Relaxed structures: Fm-3m PbS(100) on P-3m1 La2O2S(0001)

5 cells of PbS(100) on 6 of La2O2S(0001), with [011] along [11-20]; the film is strained by −0.1% and −3.8% in the plane and +0.8% along its normal. The learned potential PET-MAD placed the film on the substrate, for up to three pairs of terminations. DFT then relaxed up to 6 Å on each side of the interface, with the rest of the substrate held and the rest of the film rigid, and the same atoms of each slab alone.

The interface (36 La, 36 O, 40 Pb and 58 S atoms), relaxed in r2SCAN+rVV10:
170
Lattice="4.0424 0 0 0 21.005 0 0 0 56" pbc="T T F"
O 4.037 2.33 6.733
O 2.016 5.831 6.733
O 4.037 9.332 6.733
O 2.016 12.833 6.733
O 4.037 16.334 6.733
O 2.016 19.834 6.733
La 2.015 1.164 7.301
La 4.036 4.665 7.301
La 2.015 8.166 7.301
La 4.036 11.666 7.301
La 2.015 15.167 7.301
La 4.036 18.668 7.301
S 4.037 0 9.269
S 2.016 3.501 9.269
S 4.037 7.002 9.269
S 2.016 10.503 9.269
S 4.037 14.004 9.269
S 2.016 17.505 9.269
La 4.035 2.331 11.226
La 2.014 5.832 11.226
La 4.035 9.332 11.226
La 2.014 12.833 11.226
La 4.035 16.334 11.226
La 2.014 19.835 11.226
O 2.021 1.167 11.858
O 0 4.668 11.858
O 2.021 8.169 11.858
O 0 11.669 11.858
O 2.021 15.17 11.858
O 0 18.671 11.858
O 0 2.334 13.638
O 2.021 5.835 13.638
O 0 9.336 13.638
O 2.021 12.836 13.638
O 0 16.337 13.638
O 2.021 19.838 13.638
La 2.021 1.167 14.273
La 0 4.668 14.273
La 2.021 8.169 14.273
La 0 11.669 14.273
La 2.021 15.17 14.273
La 0 18.671 14.273
S 0 0 16.214
S 2.021 3.501 16.214
S 0 7.002 16.214
S 2.021 10.502 16.214
S 0 14.003 16.214
S 2.021 17.504 16.214
La 0 2.334 18.155
La 2.021 5.835 18.155
La 0 9.336 18.155
La 2.021 12.836 18.155
La 0 16.337 18.155
La 2.021 19.838 18.155
O 2.021 1.167 18.79
O 0 4.668 18.79
O 2.021 8.169 18.79
O 0 11.669 18.79
O 2.021 15.17 18.79
O 0 18.671 18.79
O 0 2.334 20.57
O 2.021 5.835 20.57
O 0 9.336 20.57
O 2.021 12.836 20.57
O 0 16.337 20.57
O 2.021 19.838 20.57
La 2.019 1.159 21.232
La 4.041 4.668 21.215
La 2.024 8.173 21.19
La 0 11.68 21.185
La 2.02 15.169 21.207
La 0 18.663 21.226
S 2.019 10.504 23.043
S 0.016 6.987 23.121
S 4.039 13.991 23.084
S 4.034 0.004 23.238
S 2.006 3.52 23.233
S 2.026 17.509 23.175
La 4.008 9.39 24.951
La 2.064 12.765 25.011
La 2.105 5.986 25.129
La 3.983 16.209 25.087
La 3.934 2.404 25.215
La 2.092 19.792 25.205
O 1.947 8.292 25.514
O 0.09 11.651 25.486
O 1.907 15.044 25.539
O 1.841 1.155 25.765
O 0.126 4.825 25.777
O 0.163 18.528 25.763
S 2.873 3.063 28.306
Pb 0.672 5.122 28.322
Pb 0.751 17.907 28.335
S 2.833 19.933 28.342
Pb 1.006 0.999 28.368
S 2.872 7.238 28.366
Pb 0.969 9.381 28.378
S 2.83 11.522 28.413
Pb 0.834 13.67 28.381
S 2.911 15.77 28.411
S 0.855 9.387 31.137
S 0.849 13.633 31.149
Pb 2.868 7.251 31.233
Pb 2.865 11.514 31.212
Pb 2.876 15.763 31.25
S 0.858 1.011 31.282
Pb 2.872 3.102 31.302
S 0.841 5.176 31.306
S 0.843 17.85 31.283
Pb 2.864 19.926 31.323
Pb 0.848 1.01 34.296
S 2.869 3.11 34.296
Pb 0.848 5.211 34.296
S 2.869 7.311 34.296
Pb 0.848 9.412 34.296
S 2.869 11.512 34.296
Pb 0.848 13.613 34.296
S 2.869 15.713 34.296
Pb 0.848 17.814 34.296
S 2.869 19.914 34.296
S 0.848 1.01 37.29
Pb 2.869 3.11 37.29
S 0.848 5.211 37.29
Pb 2.869 7.311 37.29
S 0.848 9.412 37.29
Pb 2.869 11.512 37.29
S 0.848 13.613 37.29
Pb 2.869 15.713 37.29
S 0.848 17.814 37.29
Pb 2.869 19.914 37.29
Pb 0.848 1.01 40.285
S 2.869 3.11 40.285
Pb 0.848 5.211 40.285
S 2.869 7.311 40.285
Pb 0.848 9.412 40.285
S 2.869 11.512 40.285
Pb 0.848 13.613 40.285
S 2.869 15.713 40.285
Pb 0.848 17.814 40.285
S 2.869 19.914 40.285
S 0.848 1.01 43.279
Pb 2.869 3.11 43.279
S 0.848 5.211 43.279
Pb 2.869 7.311 43.279
S 0.848 9.412 43.279
Pb 2.869 11.512 43.279
S 0.848 13.613 43.279
Pb 2.869 15.713 43.279
S 0.848 17.814 43.279
Pb 2.869 19.914 43.279
Pb 0.853 1.009 46.386
S 2.876 3.109 46.447
Pb 0.853 5.21 46.386
S 2.876 7.31 46.447
Pb 0.853 9.411 46.386
S 2.876 11.511 46.447
Pb 0.853 13.612 46.386
S 2.876 15.712 46.447
Pb 0.853 17.813 46.386
S 2.876 19.913 46.447
S 0.847 1.012 49.176
S 0.847 5.213 49.176
S 0.847 9.415 49.176
S 0.847 13.616 49.176
S 0.847 17.817 49.176
Pb 2.868 3.107 49.252
Pb 2.868 7.308 49.252
Pb 2.868 11.509 49.252
Pb 2.868 15.71 49.252
Pb 2.868 19.911 49.252

The strained slab of Fm-3m PbS(100) alone (40 Pb and 40 S atoms), relaxed in r2SCAN+rVV10:
80
Lattice="4.0424 0 0 0 21.005 0 0 0 34.56" pbc="T T F"
Pb 0.85 1.001 6.815
Pb 0.85 5.202 6.815
Pb 0.85 9.403 6.815
Pb 0.85 13.604 6.815
Pb 0.85 17.805 6.815
S 2.871 3.109 6.891
S 2.871 7.31 6.891
S 2.871 11.511 6.891
S 2.871 15.712 6.891
S 2.871 19.913 6.891
S 0.849 1.008 9.62
S 0.849 5.209 9.62
S 0.849 9.41 9.62
S 0.849 13.611 9.62
S 0.849 17.812 9.62
Pb 2.869 3.109 9.68
Pb 2.869 7.31 9.68
Pb 2.869 11.511 9.68
Pb 2.869 15.712 9.68
Pb 2.869 19.913 9.68
Pb 0.845 1.007 12.789
S 2.867 3.108 12.789
Pb 0.845 5.208 12.789
S 2.867 7.309 12.789
Pb 0.845 9.409 12.789
S 2.867 11.51 12.789
Pb 0.845 13.61 12.789
S 2.867 15.711 12.789
Pb 0.845 17.811 12.789
S 2.867 19.912 12.789
S 0.845 1.007 15.783
Pb 2.867 3.108 15.783
S 0.845 5.208 15.783
Pb 2.867 7.309 15.783
S 0.845 9.409 15.783
Pb 2.867 11.51 15.783
S 0.845 13.61 15.783
Pb 2.867 15.711 15.783
S 0.845 17.811 15.783
Pb 2.867 19.912 15.783
Pb 0.845 1.007 18.778
S 2.867 3.108 18.778
Pb 0.845 5.208 18.778
S 2.867 7.309 18.778
Pb 0.845 9.409 18.778
S 2.867 11.51 18.778
Pb 0.845 13.61 18.778
S 2.867 15.711 18.778
Pb 0.845 17.811 18.778
S 2.867 19.912 18.778
S 0.845 1.007 21.772
Pb 2.867 3.108 21.772
S 0.845 5.208 21.772
Pb 2.867 7.309 21.772
S 0.845 9.409 21.772
Pb 2.867 11.51 21.772
S 0.845 13.61 21.772
Pb 2.867 15.711 21.772
S 0.845 17.811 21.772
Pb 2.867 19.912 21.772
Pb 0.85 1.007 24.878
S 2.873 3.107 24.94
Pb 0.85 5.208 24.878
S 2.873 7.308 24.94
Pb 0.85 9.409 24.878
S 2.873 11.509 24.94
Pb 0.85 13.61 24.878
S 2.873 15.71 24.94
Pb 0.85 17.811 24.878
S 2.873 19.911 24.94
S 0.844 1.01 27.669
Pb 2.865 3.105 27.745
S 0.844 5.211 27.669
Pb 2.865 7.306 27.745
S 0.844 9.412 27.669
Pb 2.865 11.507 27.745
S 0.844 13.613 27.669
Pb 2.865 15.708 27.745
S 0.844 17.814 27.669
Pb 2.865 19.909 27.745
